Relaxed structures from a DFT study of the aqueous cleavage of the Ti-N bond of TiF3-NH2 (a cluster model of the oxidised surface of a nitride of Ti) by HF with H3O⁺; 3 further explicit waters, its parts already together

They can include metastable forms and fragments. Learned potentials proposed many of the starting structures.

The reactants' complex (4 F, 12 H, 1 N, 4 O and 1 Ti atoms, charge +1, singlet), relaxed in B3LYP-D4 in a continuum of water:
22
pbc="F F F"
F 0.303 -1.779 2.593
Ti 1.154 -1.437 1.055
F 1.376 -3.123 0.46
F 2.768 -1.108 1.757
N 0.551 0.648 1.369
F 0.562 0.468 -2.572
O -1.007 1.987 -1.609
O -2.478 0.396 0.028
O -0.607 -1.464 -0.039
O 1.983 -0.678 -0.717
H -0.37 0.728 1.81
H 1.218 1.111 1.994
H -2.66 0.723 0.925
H -0.558 2.67 -1.084
H -1.582 1.485 -0.975
H -0.118 1.142 -2.145
H 2.816 -0.182 -0.664
H -3.341 0.131 -0.333
H -0.625 -1.885 -0.914
H -1.335 -0.773 -0.014
H 1.429 -0.255 -1.43
H 0.52 1.194 0.504

The products' complex (4 F, 12 H, 1 N, 4 O and 1 Ti atoms, charge +1, singlet), relaxed in B3LYP-D4 in a continuum of water:
22
pbc="F F F"
F -1.801 -1.297 2.695
Ti -1.807 -0.077 1.337
F -1.354 0.832 -0.208
F -2.03 1.382 2.373
N 0.82 2.481 -0.873
F -3.549 -0.275 0.909
O 1.978 -0.012 -0.306
O 0.294 0.056 1.74
O 0.438 -1.648 -1.867
O -1.329 -1.782 0.146
H -0.14 2.137 -0.702
H 1.047 3.227 -0.207
H 0.969 -0.002 1.001
H 1.459 1.668 -0.735
H 2.896 -0.296 -0.177
H 0.625 -0.493 2.468
H -0.688 -1.732 -0.617
H 1.567 -0.648 -0.939
H 0.765 -2.518 -2.148
H 0.089 -1.234 -2.674
H -1.149 -2.611 0.617
H 0.901 2.842 -1.83

An intermediate (4 F, 12 H, 1 N, 4 O and 1 Ti atoms, charge +1, singlet), relaxed in B3LYP-D4 in a continuum of water:
22
pbc="F F F"
F -1.214 0.298 -0.774
Ti -1.398 -0.417 0.946
F -1.257 -1.506 2.389
F -3.125 0.031 1.158
N -2.12 -2.195 -0.128
F -0.709 1.086 1.758
O 0.847 1.764 -1.432
O 2.368 -0.341 -1.269
O 1.114 2.894 0.799
O 0.538 -1.164 0.558
H -2.726 -2.776 0.458
H -1.346 -2.788 -0.44
H 2.457 -0.877 -2.075
H 0.991 2.3 -0.541
H 1.537 1.022 -1.443
H 0.805 3.814 0.833
H 1.199 -0.885 -0.128
H 3.268 -0.242 -0.916
H -0.016 1.283 -1.304
H 0.459 2.374 1.311
H 0.988 -1.734 1.2
H -2.659 -1.942 -0.962
